Computed properties of Ni3In2Sb (P6/mmm)

This crystal was built from Ni3In2Sn (P6/mmm; itself a constructed crystal) by replacing Sn by Sb.

The geometry is from r2SCAN (our DFT code, 500 eV cutoff) under symmetry constraints. Values from PBEsol (our DFT code) follow a separate relaxation.

Computing times, on virtual CPUs of a shared AMD EPYC server
Method | k-points | One run
r2SCAN (our DFT code) | 9×9×9 | 41 s on 1 CPU
PBEsol (our DFT code) | 9×9×9 | 23 s on 1 CPU
r2SCAN+SOC (our DFT code) | 9×9×9 | 86 s on 4 CPUs
HSE06 (our DFT code) | 7×7×7 | 51 s on 4 CPUs
HISS (our DFT code) | 7×7×7 | 37 s on 4 CPUs
PBEsol+DMFT (w2dynamics) | 12×12×12 | not given
One run is the wall time to compute the 6-atom cell from scratch, at fixed geometry with those k-points, plus any analysis of its bands, orbitals and charges, which differs between methods. DMFT's k-points and times are for primitive cells, which can have fewer atoms, and one run covers its bands and all the iterations of its loop.

The properties listed below are for a state with no moment on Ni. The plasma energy is the unscreened one, from the bands' slopes on the Fermi surface, which was sampled on a fine grid of its own, and not on the k-mesh. It is not the plasmon's energy, which is shifted by transitions between bands. Among metals that have been measured, Drude fits to optical data mostly come within 10% of such values for simple and noble metals. They are up to about 40% lower for transition metals and their compounds, and lower still for strongly correlated ones. The mean over directions is a root mean square, and can be far from the value in any one direction: here the values in the basal plane and along c differ by a factor of up to 1.5. The product ρλ of resistivity and mean free path follows from the Fermi surface alone, which was sampled on a fine grid of its own, and not on the k-mesh. It assumes one mean free path λ for all electrons, and gives neither ρ nor λ by itself. The smaller it is, the less resistivity a thin film's or wire's surfaces add. As a guide to real films it is rough: among metals that have been measured, fits to resistivity against thickness match it for some, and are larger for most, at times tenfold. The mean over directions is a harmonic one, and can be far from the value in any one direction: here the values in the basal plane and along c differ by a factor of up to 1.6.

Property | Method and value
Formation energy (eV/atom) | r2SCAN gives −0.167, PBEsol gives −0.191
Volume per atom (Å³) | r2SCAN gives 17.04, PBEsol gives 16.76
Drude plasma energy (mean over directions), in eV | r2SCAN gives 5.23, PBEsol gives 5.13
Resistivity times mean free path, ρλ (mean over directions), in 10⁻¹⁶ Ω m² | r2SCAN gives 10.4, PBEsol gives 10.3

It has no band gap in r2SCAN, and the states at the Fermi level are mainly Ni d. It has none in HSE06 or HISS either. Dynamical mean-field theory (PBEsol+DMFT in w2dynamics; U = 8.5 eV and J = 0.93 eV on Ni d; a static U of 2 eV on Sb p) describes the paramagnet at 600 K. Such results depend on U and J, and some true Mott insulators stay metals. The paramagnet is a Fermi liquid. It has a mass enhancement of 1.3 and no large unscreened d moment.

At 0 K, PBEsol finds an imaginary vibration in a supercell of 72 atoms, which may only come from too few k-points, though PBEsol in the program VASP finds no imaginary vibration at the zone centre.

The crystal is hexagonal (P6/mmm). Its primitive cell in POSCAR format:
Ni3In2Sb
1.0
5.1844 0 0
-2.5922 4.4898 0
0 0 4.3912
Ni In Sb
3 2 1
Direct
0.5 0 0
0.5 0.5 0
0 0.5 0
0.3333 0.6667 0.5
0.6667 0.3333 0.5
0 0 0